Relaxed structures from a DFT study of Cr on W's site beside an adatom of H in free-standing monolayer 2H-WSe2

They can include metastable forms and reference structures, such as a clean host or a free molecule. Learned potentials proposed many of the starting structures, and made any amorphous part.

A slab (CrHSe72W35, net moment 1 μB), relaxed in HSE06:
109
Lattice="19.7233 0 0 -9.8616 17.0809 0 0 0 19" pbc="T T F"
Se 3.31 1.91 7.234
Se 6.597 1.904 7.249
Se 0.007 1.955 7.221
Se 1.658 4.782 7.237
Se 4.948 4.761 7.249
Se -8.165 16.109 7.221
Se -4.891 16.125 7.237
Se 9.88 1.904 7.267
Se 13.163 1.9 7.29
Se 16.438 1.872 7.316
Se 11.518 4.749 7.275
Se 14.801 4.743 7.284
Se -1.644 4.76 7.268
Se 8.235 4.754 7.262
Se -3.282 7.598 7.272
Se 0.007 7.606 7.262
Se 3.3 7.609 7.259
Se 6.589 7.604 7.267
Se 9.873 7.6 7.275
Se 13.157 7.596 7.277
Se -4.922 10.44 7.272
Se -1.633 10.444 7.267
Se 1.656 10.45 7.269
Se 4.942 10.449 7.278
Se 8.228 10.449 7.29
Se 11.508 10.446 7.284
Se -6.562 13.277 7.268
Se -3.271 13.283 7.262
Se 0.016 13.29 7.269
Se 3.305 13.295 7.292
Se 6.584 13.297 7.311
Se 9.841 13.299 7.316
Se -1.622 16.134 7.259
Se 1.658 16.136 7.278
Se 4.946 16.134 7.311
Se 8.268 16.16 7.458
Cr 0.198 0.114 8.786
W 3.332 0.001 8.887
W 6.593 0.004 8.912
W 9.869 0.006 8.929
W -1.643 2.872 8.936
W 1.667 2.885 8.887
W 4.948 2.856 8.902
W 8.23 2.853 8.92
W 11.512 2.853 8.939
W -3.28 5.705 8.938
W 0.014 5.706 8.918
W 3.3 5.707 8.912
W 6.586 5.7 8.92
W 9.872 5.699 8.932
W 13.158 5.699 8.94
W -4.921 8.546 8.937
W -1.634 8.548 8.929
W 1.654 8.549 8.925
W 4.94 8.544 8.929
W 8.227 8.543 8.939
W 11.515 8.545 8.94
W -6.561 11.388 8.938
W -3.276 11.391 8.929
W 0.009 11.392 8.93
W 3.293 11.388 8.941
W -8.196 14.222 8.936
W -4.912 14.24 8.918
W -1.631 14.238 8.925
W 1.648 14.238 8.941
W 13.145 0.003 8.955
W 16.384 0.004 9.021
W 14.799 2.855 8.958
W 6.575 11.382 8.955
W 9.872 11.389 8.958
W 4.934 14.235 8.975
W 8.196 14.186 9.021
Se 0.024 1.879 10.519
Se 3.297 1.903 10.547
Se -8.222 16.162 10.519
Se 6.58 1.904 10.572
Se 9.861 1.904 10.592
Se 13.144 1.91 10.612
Se 16.451 1.935 10.63
Se 4.939 4.745 10.573
Se 8.223 4.747 10.586
Se -1.623 4.766 10.594
Se 1.66 4.752 10.574
Se 11.51 4.752 10.599
Se 14.801 4.762 10.607
Se -3.274 7.602 10.597
Se 0.013 7.597 10.586
Se 3.294 7.591 10.584
Se 6.58 7.588 10.592
Se 9.871 7.591 10.599
Se 13.16 7.598 10.601
Se -4.915 10.444 10.597
Se -1.634 10.444 10.592
Se 1.646 10.437 10.595
Se 4.927 10.424 10.604
Se 8.226 10.428 10.612
Se 11.525 10.436 10.607
Se 6.544 13.237 10.649
Se -6.545 13.292 10.593
Se -3.276 13.293 10.585
Se 0 13.287 10.595
Se 3.274 13.277 10.613
Se 9.902 13.279 10.629
Se -4.916 16.142 10.574
Se -1.64 16.138 10.584
Se 1.629 16.135 10.604
Se 4.874 16.129 10.649
Se 8.142 16.087 10.78
H 7.185 15.535 11.779

A slab (CrHSe72W35, charge -1, net moment 2 μB), relaxed in HSE06:
109
Lattice="19.7233 0 0 -9.8616 17.0809 0 0 0 19" pbc="T T F"
Se -8.091 16.066 7.198
Se -0.026 1.915 7.281
Se 3.291 1.899 7.269
Se 6.589 1.898 7.275
Se 9.865 1.901 7.297
Se 13.136 1.9 7.323
Se 16.387 1.894 7.338
Se -1.659 4.742 7.302
Se 1.64 4.761 7.272
Se 4.933 4.754 7.282
Se 8.22 4.755 7.294
Se 11.502 4.753 7.307
Se 14.781 4.751 7.32
Se -3.287 7.588 7.306
Se 0 7.59 7.3
Se 3.29 7.599 7.295
Se 6.578 7.605 7.3
Se 9.86 7.605 7.308
Se 13.146 7.6 7.31
Se -4.92 10.428 7.302
Se -1.632 10.43 7.3
Se 1.654 10.44 7.302
Se 4.938 10.451 7.312
Se 8.22 10.459 7.323
Se 11.502 10.45 7.313
Se -6.545 13.257 7.293
Se -3.259 13.266 7.286
Se 0.019 13.278 7.299
Se 3.304 13.295 7.327
Se 6.583 13.313 7.345
Se 9.835 13.315 7.34
Se -4.86 16.107 7.251
Se -1.615 16.122 7.284
Se 1.651 16.13 7.306
Se 4.935 16.143 7.34
Se 8.279 16.218 7.534
Cr 0.342 0.049 8.804
W 4.939 2.845 8.928
W 8.215 2.85 8.948
W 1.642 2.872 8.923
W 3.283 5.694 8.945
W -4.894 14.227 8.94
W -6.495 17.046 8.903
W -3.259 17.074 8.936
W 9.864 0 8.958
W 11.489 2.856 8.97
W 14.764 2.862 8.993
W 17.999 2.862 8.973
W -3.285 5.702 8.973
W 0.004 5.687 8.955
W 6.572 5.7 8.951
W 9.857 5.702 8.963
W 13.137 5.707 8.972
W -4.925 8.541 8.969
W -1.642 8.538 8.963
W 1.646 8.541 8.959
W 4.931 8.543 8.963
W 8.216 8.548 8.97
W 11.504 8.551 8.971
W -6.556 11.377 8.966
W -3.273 11.38 8.959
W 0.009 11.382 8.962
W 3.288 11.386 8.974
W 6.569 11.393 8.986
W 9.869 11.402 8.984
W -8.178 14.217 8.951
W -1.628 14.227 8.952
W 1.642 14.235 8.972
W 4.928 14.244 9.007
W 8.196 14.214 9.042
W 3.265 17.076 8.986
W 16.329 0.055 9.062
Se -0.011 1.831 10.539
Se 3.285 1.881 10.563
Se 6.57 1.895 10.598
Se 9.844 1.9 10.62
Se 13.113 1.908 10.643
Se -1.636 4.747 10.632
Se 1.644 4.728 10.61
Se 4.926 4.734 10.6
Se 8.209 4.745 10.613
Se 11.492 4.755 10.63
Se 14.778 4.772 10.638
Se -3.281 7.594 10.632
Se 0.005 7.583 10.617
Se 3.286 7.581 10.616
Se 6.571 7.588 10.622
Se 9.859 7.597 10.628
Se 13.147 7.603 10.631
Se -4.914 10.437 10.628
Se -1.634 10.433 10.624
Se 1.643 10.43 10.628
Se 4.924 10.427 10.635
Se 8.223 10.44 10.639
Se 11.517 10.445 10.635
Se -6.535 13.283 10.613
Se -3.269 13.281 10.614
Se 0 13.278 10.625
Se 3.272 13.278 10.642
Se 9.901 13.303 10.647
Se -8.155 16.138 10.557
Se -4.891 16.126 10.602
Se -1.638 16.128 10.612
Se 1.618 16.13 10.636
Se 16.395 1.963 10.682
Se 6.55 13.258 10.675
Se 4.853 16.134 10.691
Se 8.136 16.143 10.774
H 7.224 15.568 11.802

A slab (CrHSe72W35, charge -1, net moment 2 μB), relaxed in HSE06:
109
Lattice="19.7233 0 0 -9.8616 17.0809 0 0 0 19" pbc="T T F"
Se -8.097 16.063 7.199
Se -0.029 1.915 7.277
Se 3.287 1.897 7.267
Se 6.585 1.896 7.273
Se 9.862 1.899 7.294
Se 13.133 1.897 7.321
Se 16.386 1.889 7.336
Se -1.662 4.741 7.298
Se 11.499 4.75 7.304
Se 14.779 4.747 7.318
Se 1.637 4.76 7.268
Se 4.929 4.752 7.279
Se 8.217 4.752 7.291
Se -3.292 7.586 7.302
Se -0.005 7.588 7.296
Se 3.286 7.598 7.291
Se 6.574 7.602 7.296
Se 9.857 7.602 7.305
Se 13.142 7.597 7.307
Se -4.925 10.426 7.299
Se -1.637 10.428 7.296
Se 1.649 10.438 7.298
Se 4.933 10.448 7.309
Se 11.497 10.447 7.31
Se 8.216 10.455 7.321
Se -6.551 13.255 7.292
Se -3.265 13.265 7.284
Se 0.014 13.276 7.296
Se 3.299 13.292 7.324
Se 6.578 13.309 7.342
Se 9.83 13.311 7.339
Se -4.865 16.105 7.25
Se -1.62 16.12 7.282
Se 1.647 16.128 7.304
Se 4.932 16.139 7.338
Se 8.277 16.212 7.534
Cr 0.338 0.052 8.804
W 4.935 2.843 8.926
W 8.212 2.847 8.946
W 1.639 2.872 8.92
W 3.279 5.693 8.942
W 6.569 5.697 8.948
W -4.899 14.225 8.939
W -1.633 14.225 8.95
W -6.5 17.045 8.903
W -3.263 17.072 8.934
W 11.486 2.853 8.968
W 14.763 2.858 8.99
W 17.997 2.861 8.969
W -3.288 5.7 8.97
W 0 5.686 8.951
W 9.854 5.699 8.96
W 13.134 5.704 8.97
W -4.929 8.539 8.966
W -1.646 8.536 8.96
W 1.642 8.539 8.955
W 4.927 8.54 8.959
W 8.212 8.545 8.967
W 11.5 8.548 8.968
W -6.561 11.374 8.964
W -3.278 11.378 8.956
W 0.004 11.38 8.959
W 3.283 11.383 8.971
W 6.564 11.389 8.984
W 9.864 11.398 8.983
W -8.183 14.214 8.95
W 1.637 14.232 8.969
W 4.924 14.24 9.005
W 8.19 14.208 9.042
W -0.002 17.078 8.955
W 3.261 17.073 8.984
W 16.327 0.05 9.06
Se -0.012 1.835 10.538
Se 3.28 1.88 10.561
Se 6.566 1.894 10.596
Se 9.841 1.898 10.617
Se 13.111 1.905 10.641
Se -1.639 4.746 10.629
Se 1.641 4.729 10.607
Se 4.922 4.732 10.597
Se 8.205 4.743 10.611
Se 11.489 4.752 10.627
Se 14.776 4.769 10.635
Se -3.285 7.592 10.629
Se 0.001 7.581 10.614
Se 3.282 7.58 10.612
Se 6.566 7.585 10.619
Se 9.855 7.593 10.625
Se 13.143 7.6 10.628
Se -4.918 10.434 10.626
Se -1.639 10.431 10.62
Se 1.638 10.427 10.625
Se 4.919 10.424 10.632
Se 8.218 10.436 10.637
Se 11.513 10.441 10.633
Se -6.54 13.28 10.611
Se -3.274 13.278 10.612
Se -0.005 13.276 10.622
Se 3.267 13.274 10.64
Se 9.896 13.297 10.646
Se -8.161 16.134 10.556
Se -4.895 16.124 10.6
Se -1.642 16.126 10.61
Se 1.614 16.127 10.634
Se 16.394 1.958 10.679
Se 6.544 13.252 10.674
Se 4.849 16.13 10.689
Se 8.131 16.137 10.773
H 7.217 15.564 11.801

A slab (CrHSe72W35, charge -2, net moment 3 μB), relaxed in HSE06:
109
Lattice="19.7233 0 0 -9.8616 17.0809 0 0 0 19" pbc="T T F"
Se -0.021 2.014 7.204
Se 1.647 4.801 7.241
Se -8.128 16.054 7.205
Se -4.88 16.105 7.241
Se 3.287 1.897 7.25
Se 6.584 1.891 7.266
Se 9.868 1.893 7.288
Se 13.146 1.887 7.316
Se 16.409 1.875 7.328
Se 8.221 4.745 7.283
Se 11.506 4.741 7.298
Se 14.787 4.741 7.308
Se -1.663 4.776 7.276
Se 4.931 4.755 7.266
Se -3.293 7.598 7.292
Se -0.005 7.611 7.281
Se 3.288 7.613 7.277
Se 6.574 7.598 7.288
Se 9.86 7.593 7.298
Se 13.147 7.589 7.3
Se -4.927 10.429 7.293
Se -1.64 10.44 7.288
Se 1.647 10.449 7.29
Se 4.93 10.448 7.3
Se 8.208 10.44 7.317
Se 11.5 10.434 7.308
Se -6.557 13.252 7.277
Se -3.272 13.27 7.282
Se 0.011 13.281 7.29
Se 3.302 13.293 7.322
Se 6.578 13.297 7.329
Se 9.829 13.27 7.328
Se -1.623 16.12 7.278
Se 1.652 16.125 7.301
Se 4.943 16.128 7.328
Se 8.321 16.191 7.564
Cr 0.363 0.209 8.757
W 4.93 2.845 8.91
W 8.216 2.842 8.937
W 1.651 2.919 8.889
W 18.017 2.9 8.941
W 0.004 5.711 8.932
W 3.283 5.712 8.926
W 6.57 5.692 8.937
W -1.646 8.548 8.95
W 4.926 8.541 8.95
W 1.643 8.55 8.944
W -3.281 11.38 8.95
W -4.913 14.228 8.932
W -1.635 14.227 8.944
W 11.519 14.151 8.941
W -6.508 17.049 8.889
W -3.273 17.066 8.926
W 16.336 0.026 9.047
W 11.495 2.844 8.96
W 14.781 2.851 8.978
W -3.285 5.712 8.957
W 9.858 5.69 8.952
W 13.143 5.695 8.961
W -4.929 8.541 8.958
W 8.212 8.531 8.96
W 11.505 8.533 8.961
W -6.557 11.379 8.958
W 0.001 11.387 8.952
W 3.281 11.381 8.965
W 6.552 11.383 8.979
W 9.86 11.374 8.978
W 8.194 14.133 9.047
W 1.636 14.231 8.965
W 4.932 14.234 9.001
W -0.001 17.075 8.95
W 3.274 17.062 8.979
Se 0.003 1.902 10.523
Se 3.27 1.887 10.538
Se -8.214 16.132 10.523
Se 6.559 1.892 10.582
Se 9.845 1.894 10.61
Se 13.129 1.898 10.63
Se 4.919 4.733 10.582
Se 8.206 4.737 10.6
Se 11.497 4.744 10.617
Se -1.633 4.768 10.612
Se 1.647 4.756 10.591
Se 14.789 4.761 10.623
Se -3.283 7.6 10.619
Se 0.002 7.595 10.602
Se 3.281 7.589 10.602
Se 6.564 7.577 10.609
Se 9.857 7.583 10.618
Se 13.15 7.591 10.62
Se -4.921 10.436 10.619
Se -1.641 10.439 10.614
Se 1.635 10.433 10.618
Se 4.914 10.419 10.627
Se 8.209 10.418 10.63
Se 11.518 10.425 10.623
Se -6.549 13.282 10.612
Se -3.282 13.283 10.602
Se -0.008 13.279 10.618
Se 3.268 13.273 10.632
Se -4.919 16.127 10.592
Se -1.648 16.127 10.603
Se 1.619 16.126 10.627
Se 16.429 1.949 10.651
Se 6.535 13.232 10.685
Se 9.903 13.251 10.652
Se 4.865 16.122 10.686
Se 8.176 16.107 10.724
H 7.28 15.589 11.796

A slab (CrHSe72W35, charge +1), relaxed in rev-vdW-DF2:
109
Lattice="19.8263 0 0 -9.9132 17.1701 0 0 0 19" pbc="T T F"
Se 0.013 1.853 7.246
Se 3.308 1.91 7.191
Se 6.609 1.909 7.182
Se 9.912 1.91 7.18
Se 13.216 1.909 7.191
Se 16.518 1.92 7.177
Se -1.645 4.76 7.191
Se 1.652 4.767 7.182
Se 4.958 4.769 7.182
Se 8.261 4.77 7.181
Se 11.564 4.77 7.18
Se 14.868 4.773 7.183
Se -3.303 7.628 7.183
Se 0.001 7.629 7.183
Se 3.305 7.628 7.183
Se 6.61 7.629 7.18
Se 9.913 7.63 7.18
Se 13.218 7.631 7.181
Se -4.959 10.495 7.183
Se -1.653 10.493 7.183
Se 1.653 10.492 7.182
Se 4.957 10.488 7.183
Se 8.261 10.491 7.191
Se 11.567 10.49 7.183
Se 6.603 13.346 7.175
Se 9.922 13.345 7.177
Se -6.613 13.365 7.191
Se -3.306 13.356 7.183
Se 0 13.355 7.182
Se 3.307 13.356 7.193
Se -4.959 16.217 7.182
Se -1.655 16.218 7.183
Se 1.649 16.219 7.183
Se 4.946 16.216 7.175
Se -8.302 16.255 7.246
Se 8.315 16.248 7.32
Cr 0.077 0.044 8.897
W 3.319 0.002 8.877
W 6.607 0.003 8.866
W 9.911 0.004 8.865
W 16.44 0.049 8.875
W 1.661 2.873 8.876
W 4.963 2.865 8.868
W 8.262 2.862 8.864
W 11.56 2.865 8.865
W 14.872 2.871 8.871
W 18.173 2.851 8.876
W 0.006 5.722 8.869
W 3.306 5.72 8.866
W 6.609 5.724 8.864
W 9.914 5.724 8.863
W 13.215 5.724 8.864
W 16.521 5.72 8.867
W -4.957 8.585 8.864
W -1.652 8.583 8.864
W 1.653 8.585 8.865
W 4.959 8.581 8.865
W 8.261 8.579 8.865
W 11.565 8.583 8.864
W -3.306 11.448 8.864
W 0.001 11.447 8.864
W 3.306 11.441 8.866
W 6.602 11.446 8.871
W 9.923 11.444 8.871
W 13.214 11.447 8.867
W 8.262 14.213 8.875
W -4.955 14.315 8.869
W -1.652 14.309 8.865
W 1.648 14.313 8.866
W 4.968 14.315 8.872
W 11.556 14.313 8.875
W 3.3 17.164 8.871
Se 8.324 16.253 10.322
Se 0.02 1.882 10.521
Se 6.614 1.91 10.549
Se 9.91 1.91 10.548
Se 13.209 1.913 10.547
Se 4.961 4.773 10.549
Se 8.262 4.77 10.545
Se 11.563 4.772 10.547
Se -3.304 7.631 10.547
Se 0 7.633 10.548
Se 3.305 7.63 10.546
Se 6.609 7.628 10.548
Se 9.914 7.628 10.547
Se 13.218 7.631 10.546
Se -4.956 10.493 10.547
Se -1.652 10.493 10.545
Se 1.651 10.492 10.548
Se 8.261 10.483 10.546
Se -3.302 13.354 10.548
Se -0.002 13.354 10.548
Se 3.302 13.353 10.543
Se -8.274 16.246 10.521
Se -1.653 16.217 10.546
Se 3.317 1.915 10.556
Se 16.51 1.934 10.571
Se -1.647 4.77 10.55
Se 1.656 4.779 10.558
Se 14.865 4.78 10.551
Se 4.953 10.483 10.551
Se 11.571 10.483 10.551
Se 6.593 13.336 10.57
Se 9.93 13.331 10.571
Se -6.606 13.359 10.55
Se -4.947 16.215 10.558
Se 1.642 16.218 10.551
Se 4.933 16.212 10.57
H 8.313 16.246 11.825

A slab (CrHSe72W35, net moment 1 μB), relaxed in rev-vdW-DF2:
109
Lattice="19.8263 0 0 -9.9132 17.1701 0 0 0 19" pbc="T T F"
Se 0.003 1.896 7.236
Se 3.311 1.912 7.216
Se 6.617 1.908 7.227
Se 9.921 1.909 7.242
Se 1.652 4.782 7.219
Se 4.961 4.776 7.227
Se 8.267 4.773 7.239
Se -0.003 7.632 7.24
Se 3.306 7.637 7.236
Se 6.614 7.637 7.242
Se 9.916 7.635 7.25
Se -4.961 10.493 7.25
Se -1.653 10.492 7.244
Se 1.656 10.497 7.244
Se 4.962 10.501 7.25
Se -3.304 13.351 7.24
Se 0.006 13.355 7.244
Se -8.269 16.224 7.236
Se -4.945 16.209 7.219
Se -1.646 16.215 7.236
Se 13.225 1.907 7.261
Se 16.518 1.879 7.283
Se -1.655 4.757 7.25
Se 11.571 4.77 7.25
Se 14.873 4.761 7.26
Se -3.306 7.627 7.25
Se 13.218 7.631 7.254
Se 8.264 10.5 7.261
Se 11.56 10.5 7.26
Se -6.621 13.358 7.25
Se 3.317 13.362 7.261
Se 6.624 13.373 7.286
Se 9.886 13.365 7.283
Se 1.662 16.217 7.251
Se 4.981 16.22 7.286
Se 8.323 16.252 7.398
Cr 0.111 0.063 8.821
W 6.608 0 8.91
W 9.913 0.001 8.923
W 13.212 0.002 8.943
W 1.657 2.875 8.893
W 4.961 2.865 8.902
W 8.262 2.862 8.916
W 11.565 2.862 8.932
W 18.168 2.85 8.938
W -3.3 5.721 8.935
W 0.007 5.721 8.917
W 3.304 5.723 8.91
W 6.609 5.724 8.916
W 9.914 5.724 8.927
W 13.219 5.723 8.935
W -4.955 8.586 8.933
W -1.652 8.584 8.925
W 1.653 8.585 8.92
W 4.957 8.584 8.923
W 8.262 8.584 8.932
W 11.566 8.586 8.935
W -3.305 11.447 8.925
W 0 11.447 8.925
W 3.305 11.446 8.932
W 6.608 11.441 8.943
W -6.608 11.451 8.935
W -4.955 14.315 8.917
W -1.652 14.309 8.92
W 1.652 14.309 8.933
W 11.552 14.309 8.938
W -6.594 17.167 8.893
W 16.506 0.004 9.006
W 14.871 2.859 8.952
W 9.912 11.449 8.951
W 4.956 14.308 8.961
W 8.257 14.292 9.006
Se 0.019 1.838 10.527
Se -8.311 16.267 10.528
Se 3.305 1.908 10.573
Se 6.604 1.909 10.59
Se 9.905 1.908 10.605
Se 13.207 1.912 10.625
Se 16.526 1.933 10.65
Se -1.636 4.767 10.61
Se 1.656 4.761 10.594
Se 4.955 4.765 10.591
Se 8.257 4.767 10.6
Se 11.562 4.771 10.612
Se 14.871 4.778 10.621
Se -3.299 7.632 10.612
Se 0.004 7.627 10.601
Se 3.303 7.624 10.598
Se 6.605 7.624 10.605
Se 9.913 7.628 10.612
Se 13.22 7.632 10.615
Se -4.953 10.497 10.612
Se -1.652 10.493 10.606
Se 1.649 10.488 10.606
Se 4.949 10.48 10.614
Se 8.259 10.481 10.624
Se 11.574 10.49 10.62
Se 3.291 13.346 10.624
Se 6.588 13.32 10.646
Se 9.937 13.346 10.65
Se -6.603 13.369 10.609
Se -3.306 13.359 10.601
Se -0.006 13.354 10.607
Se -4.962 16.224 10.595
Se -1.659 16.218 10.598
Se 1.637 16.216 10.614
Se 4.916 16.215 10.646
Se 8.204 16.183 10.793
H 7.196 15.597 11.784

A slab (CrHSe72W35, charge -1, net moment 2 μB), relaxed in rev-vdW-DF2:
109
Lattice="19.8263 0 0 -9.9132 17.1701 0 0 0 19" pbc="T T F"
Se 0.009 1.999 7.197
Se 1.661 4.822 7.234
Se 3.303 1.909 7.251
Se 6.614 1.903 7.261
Se 9.924 1.902 7.275
Se 13.236 1.9 7.296
Se 16.534 1.871 7.31
Se -1.657 4.785 7.276
Se 4.961 4.777 7.254
Se 8.269 4.765 7.27
Se 11.576 4.762 7.282
Se 14.88 4.757 7.288
Se -3.306 7.638 7.278
Se 6.612 7.632 7.272
Se 9.918 7.626 7.282
Se 13.224 7.625 7.286
Se -0.003 7.653 7.264
Se 3.308 7.652 7.261
Se -4.963 10.495 7.284
Se -1.655 10.502 7.276
Se 1.654 10.507 7.274
Se 4.959 10.499 7.279
Se 8.259 10.484 7.295
Se 11.564 10.485 7.295
Se 9.887 13.325 7.311
Se -6.622 13.353 7.279
Se -3.309 13.355 7.278
Se 0.005 13.36 7.276
Se 3.321 13.363 7.298
Se 6.621 13.358 7.306
Se -8.288 16.209 7.287
Se -4.958 16.208 7.256
Se -1.649 16.214 7.272
Se 1.666 16.214 7.284
Se 4.993 16.212 7.317
Se 8.38 16.239 7.498
Cr 0.169 0.257 8.834
W 1.652 2.926 8.909
W 4.957 2.867 8.929
W 8.263 2.855 8.947
W 0.013 5.746 8.94
W 3.309 5.742 8.935
W 6.609 5.719 8.944
W 1.652 8.596 8.948
W -6.606 17.16 8.929
W -3.311 17.166 8.944
W -1.64 2.875 8.953
W 11.571 2.855 8.964
W 14.887 2.857 8.979
W -3.302 5.735 8.963
W 9.918 5.716 8.957
W 13.226 5.715 8.965
W -4.952 8.586 8.964
W -1.651 8.595 8.955
W 4.956 8.585 8.952
W 8.26 8.57 8.963
W 11.57 8.571 8.967
W -3.306 11.449 8.959
W 3.304 11.444 8.964
W 6.596 11.436 8.976
W 9.911 11.422 8.985
W -6.606 11.452 8.969
W 0 11.454 8.957
W 8.252 14.204 9.046
W 11.539 14.243 8.974
W -4.964 14.314 8.955
W -1.652 14.309 8.955
W 1.651 14.308 8.966
W 4.967 14.301 8.996
W 0.002 17.167 8.956
W 3.309 17.163 8.976
W 6.598 17.167 9.031
Se 0.038 1.923 10.583
Se 3.289 1.915 10.59
Se 6.597 1.908 10.619
Se 9.908 1.904 10.636
Se -1.633 4.786 10.629
Se 1.663 4.794 10.621
Se 4.951 4.766 10.616
Se 8.257 4.761 10.628
Se 11.568 4.764 10.642
Se 14.881 4.773 10.649
Se -3.296 7.639 10.643
Se 0.004 7.642 10.63
Se 3.303 7.634 10.627
Se 6.602 7.617 10.633
Se 9.914 7.617 10.643
Se 13.226 7.624 10.645
Se -4.954 10.496 10.645
Se -1.652 10.499 10.638
Se 1.647 10.493 10.638
Se 4.944 10.474 10.647
Se -3.309 13.361 10.634
Se -0.006 13.356 10.641
Se -8.337 16.248 10.558
Se -4.977 16.225 10.63
Se -1.662 16.219 10.631
Se 1.643 16.214 10.646
Se 13.221 1.908 10.651
Se 16.552 1.928 10.668
Se 8.251 10.463 10.655
Se 11.578 10.472 10.653
Se 3.293 13.346 10.653
Se 6.575 13.295 10.7
Se 9.938 13.298 10.695
Se -6.605 13.363 10.653
Se 4.931 16.212 10.68
Se 8.249 16.158 10.778
H 7.247 15.633 11.803

A slab (CrHSe72W35, charge -2, net moment 3 μB), relaxed in rev-vdW-DF2:
109
Lattice="19.8263 0 0 -9.9132 17.1701 0 0 0 19" pbc="T T F"
Se 3.302 1.906 7.227
Se 6.617 1.902 7.24
Se -0.014 1.99 7.197
Se 1.654 4.814 7.219
Se 4.956 4.779 7.24
Se -8.197 16.163 7.197
Se -4.917 16.195 7.219
Se 9.921 1.904 7.259
Se 13.222 1.9 7.286
Se 16.506 1.884 7.299
Se -1.662 4.789 7.251
Se 8.265 4.772 7.256
Se 11.57 4.767 7.269
Se 14.87 4.764 7.279
Se -3.307 7.635 7.266
Se -0.003 7.648 7.254
Se 6.61 7.64 7.26
Se 9.913 7.637 7.27
Se 13.219 7.632 7.272
Se 3.306 7.651 7.251
Se -4.955 10.49 7.266
Se -1.648 10.496 7.261
Se 1.657 10.504 7.261
Se 4.96 10.506 7.272
Se 8.257 10.5 7.287
Se 11.56 10.496 7.28
Se -6.597 13.337 7.252
Se -3.291 13.344 7.255
Se 0.012 13.353 7.261
Se 3.323 13.365 7.293
Se 6.617 13.373 7.295
Se 9.885 13.352 7.299
Se -1.634 16.208 7.25
Se 1.665 16.212 7.272
Se 4.977 16.213 7.295
Se 8.382 16.286 7.538
Cr 0.343 0.197 8.783
W 1.651 2.919 8.888
W 4.955 2.861 8.906
W 8.26 2.857 8.929
W 18.127 2.903 8.939
W -3.296 5.734 8.95
W 0.006 5.737 8.926
W 3.3 5.739 8.92
W 6.604 5.725 8.929
W 9.913 5.724 8.943
W -4.953 8.587 8.949
W -1.651 8.592 8.942
W 1.652 8.595 8.936
W 4.954 8.588 8.941
W -3.298 11.444 8.942
W 0.004 11.449 8.943
W 11.576 14.247 8.94
W -4.942 14.307 8.927
W -1.643 14.304 8.936
W -6.56 17.14 8.889
W -3.293 17.158 8.92
W 0.001 17.167 8.94
W 16.433 0.023 9.035
W 11.56 2.86 8.95
W 14.867 2.864 8.969
W 13.216 5.727 8.952
W 8.256 8.581 8.951
W 11.567 8.582 8.952
W -6.595 11.449 8.95
W 3.301 11.443 8.955
W 9.913 11.443 8.97
W 6.592 11.452 8.968
W 8.238 14.22 9.035
W 1.648 14.307 8.954
W 4.965 14.313 8.99
W 3.301 17.153 8.967
Se 0.007 1.896 10.544
Se -8.267 16.228 10.545
Se 3.289 1.899 10.558
Se 6.595 1.904 10.595
Se 9.901 1.905 10.619
Se 13.203 1.909 10.639
Se -1.636 4.787 10.627
Se 1.655 4.775 10.605
Se 4.947 4.76 10.595
Se 8.252 4.764 10.61
Se 11.561 4.769 10.627
Se 14.869 4.784 10.635
Se -3.298 7.638 10.628
Se 0.004 7.635 10.614
Se 3.3 7.629 10.613
Se 6.6 7.621 10.62
Se 9.911 7.627 10.627
Se 13.221 7.633 10.63
Se -4.948 10.496 10.629
Se -1.648 10.495 10.623
Se 1.647 10.489 10.628
Se 4.944 10.479 10.635
Se 8.255 10.479 10.64
Se 11.578 10.485 10.635
Se 3.29 13.346 10.641
Se -6.586 13.361 10.627
Se -3.299 13.356 10.614
Se -0.005 13.352 10.628
Se -4.95 16.216 10.605
Se -1.656 16.214 10.613
Se 1.634 16.213 10.634
Se 16.521 1.952 10.665
Se 6.575 13.31 10.695
Se 9.95 13.331 10.666
Se 4.9 16.209 10.696
Se 8.236 16.202 10.738
H 7.293 15.655 11.803
